Relaxed structures: In0.375Ga0.625As0.875Sb0.125/In0.6875Al0.3125As on InP(001)

Each layer is strained to the substrate's lattice, and an alloy is one quasirandom cell.

A superlattice of the two layers (Al6As46Ga15In27Sb2), relaxed in r2SCAN:
96
Lattice="8.3226 0 0 0 8.3226 0 0 0 35.6515" pbc="T T T"
In 0.022 4.146 0.807
Ga 4.15 4.148 0.828
In 0.023 0.012 0.872
In 4.142 0.013 0.874
As 2.186 4.144 2.327
As 6.147 4.147 2.266
As 6.244 0.015 2.408
As 2.083 0.017 2.479
Ga 6.213 2.12 3.706
Ga 2.118 6.202 3.729
Ga 6.214 6.205 3.65
Ga 2.119 2.123 3.789
As 8.29 6.14 4.985
As 8.287 2.187 5.064
As 4.205 6.234 5.09
As 4.209 2.082 5.169
Ga 4.252 4.195 6.494
Ga 8.22 4.201 6.474
Ga 4.253 8.281 6.505
In 8.24 8.291 6.498
Sb 2.069 4.232 7.938
As 6.238 4.25 7.935
Sb 2.184 8.244 8.08
As 6.141 8.224 8.058
In 6.201 2.118 9.481
Ga 6.203 6.192 9.472
Ga 2.108 6.182 9.645
In 2.113 2.131 9.696
As 8.278 6.213 10.877
As 4.198 6.112 10.993
As 8.259 2.092 11.081
As 4.222 2.204 11.194
In 4.189 8.269 12.514
In 8.29 8.258 12.519
Ga 4.194 4.21 12.59
In 8.291 4.212 12.584
As 2.183 4.192 14.033
As 2.082 8.295 14.049
As 6.138 4.196 14.101
As 6.237 8.294 14.115
Ga 2.116 2.072 15.371
Ga 6.206 2.073 15.421
Ga 2.116 6.252 15.432
Ga 6.205 6.253 15.484
As 0.014 2.088 16.696
As 0.013 6.238 16.747
As 4.145 1.98 16.81
As 4.145 6.344 16.863
In 0.012 0.017 18.309
Al 4.149 0.016 18.312
In 0.013 4.147 18.295
In 4.148 4.147 18.294
As 2.192 0.015 19.799
As 6.132 0.026 19.764
As 6.241 4.142 19.827
As 2.082 4.154 19.864
In 6.207 6.251 21.338
In 2.121 2.077 21.423
In 6.205 2.078 21.406
In 2.123 6.253 21.397
As 8.318 2.074 22.935
As 8.301 6.257 22.879
As 4.193 6.143 22.998
As 4.169 2.184 23.053
Al 4.185 4.186 24.484
In 8.297 4.188 24.479
In 4.188 8.304 24.471
In 8.294 8.304 24.476
As 2.188 4.269 25.921
As 6.131 4.166 26.017
As 2.081 8.223 25.987
As 6.239 0.003 26.084
In 2.118 2.092 27.4
Al 6.209 2.087 27.402
Al 2.115 6.24 27.396
Al 6.213 6.242 27.399
As 0.002 6.23 28.69
As 8.222 2.096 28.786
As 4.166 6.34 28.803
As 4.269 1.987 28.899
In 4.188 4.189 30.32
In 8.3 4.191 30.323
Al 4.185 8.3 30.317
In 8.302 8.298 30.318
As 2.083 4.166 31.843
As 2.194 8.316 31.759
As 6.13 8.295 31.816
As 6.242 4.187 31.906
In 2.123 2.065 33.373
In 6.205 2.063 33.405
In 2.124 6.256 33.391
In 6.206 6.259 33.464
As 0.016 2.048 34.903
As 0.027 6.271 34.941
As 4.149 2.162 35.025
As 4.139 6.161 35.062
